Relaxed structures: R-3m RbNdS2(0001) on Fm-3m BaF2(111)

2 cells of RbNdS2(0001) on 2 of BaF2(111), with [11-20] along [10-1]; the film is strained by +3.7% and +3.7% in the plane and −3.3% along its normal. The learned potential PET-MAD placed the film on the substrate, for up to three pairs of terminations. DFT then relaxed up to 6 Å on each side of the interface, with the rest of the substrate held and the rest of the film rigid, and the same atoms of each slab alone.

The interface (12 Ba, 24 F, 6 Nd, 6 Rb and 12 S atoms), relaxed in r2SCAN+rVV10:
60
Lattice="4.3524 0 0 0 7.5386 0 0 0 56" pbc="T T F"
F 2.177 3.768 6.534
F 0.001 7.537 6.534
Ba 2.173 1.251 7.359
Ba 4.349 5.02 7.359
F 4.352 2.509 8.267
F 2.175 6.278 8.267
F 2.177 1.258 10.003
F 0.001 5.028 10.003
Ba 4.348 2.512 10.913
Ba 2.172 6.282 10.913
F 0 0 11.814
F 2.176 3.769 11.814
F 0 2.513 13.591
F 2.176 6.282 13.591
Ba 0 0 14.479
Ba 2.176 3.769 14.479
F 2.176 1.256 15.367
F 0 5.026 15.367
F 0 0 17.144
F 2.176 3.769 17.144
Ba 2.176 1.256 18.033
Ba 0 5.026 18.033
F 0 2.513 18.921
F 2.176 6.282 18.921
F 2.176 1.256 20.698
F 0 5.026 20.698
Ba 0 2.489 21.588
Ba 2.176 6.305 21.602
F 2.176 3.777 22.448
F 0 7.527 22.559
F 0 2.467 24.251
F 2.176 6.343 24.269
Ba 2.176 3.813 25.017
Ba 0 7.494 25.29
F 0 4.945 25.825
F 2.176 1.381 26.003
Rb 4.352 2.662 27.667
S 4.352 0.138 29.496
S 2.176 3.907 29.517
Nd 4.352 5.203 30.932
Nd 2.175 1.36 30.986
S 4.352 2.657 32.414
S 2.175 6.411 32.426
Rb 4.352 0.136 34.669
Rb 2.176 3.906 34.669
S 2.175 1.395 36.917
S 4.351 5.164 36.917
Nd 0 2.65 38.361
Nd 2.177 6.419 38.361
S 0 0.137 39.81
S 2.176 3.906 39.81
Rb 2.176 1.393 42.056
Rb 4.352 5.162 42.056
S 4.35 2.618 44.271
S 2.174 6.45 44.28
Nd 2.174 3.928 45.726
Nd 4.35 0.113 45.824
S 0.001 5.129 47.233
S 2.175 1.431 47.302
Rb 0.001 2.69 49.228

The strained slab of R-3m RbNdS2(0001) alone (6 Nd, 6 Rb and 12 S atoms), relaxed in r2SCAN+rVV10:
24
Lattice="4.3524 0 0 0 7.5386 0 0 0 35.84" pbc="T T F"
Rb 4.352 2.601 7.129
S 2.175 3.867 9.019
S 4.351 0.173 9.096
Nd 4.351 5.197 10.464
Nd 2.175 1.368 10.559
S 4.351 2.684 11.978
S 2.175 6.387 11.959
Rb 4.35 0.138 14.227
Rb 2.174 3.907 14.227
S 2.173 1.397 16.476
S 4.349 5.166 16.476
Nd 4.351 2.651 17.92
Nd 2.175 6.421 17.92
S 4.351 0.138 19.369
S 2.175 3.908 19.369
Rb 2.174 1.394 21.614
Rb 4.35 5.164 21.614
S 4.349 2.619 23.829
S 2.172 6.451 23.839
Nd 2.173 3.93 25.285
Nd 4.349 0.114 25.382
S 4.352 5.13 26.791
S 2.174 1.433 26.86
Rb 4.351 2.692 28.787
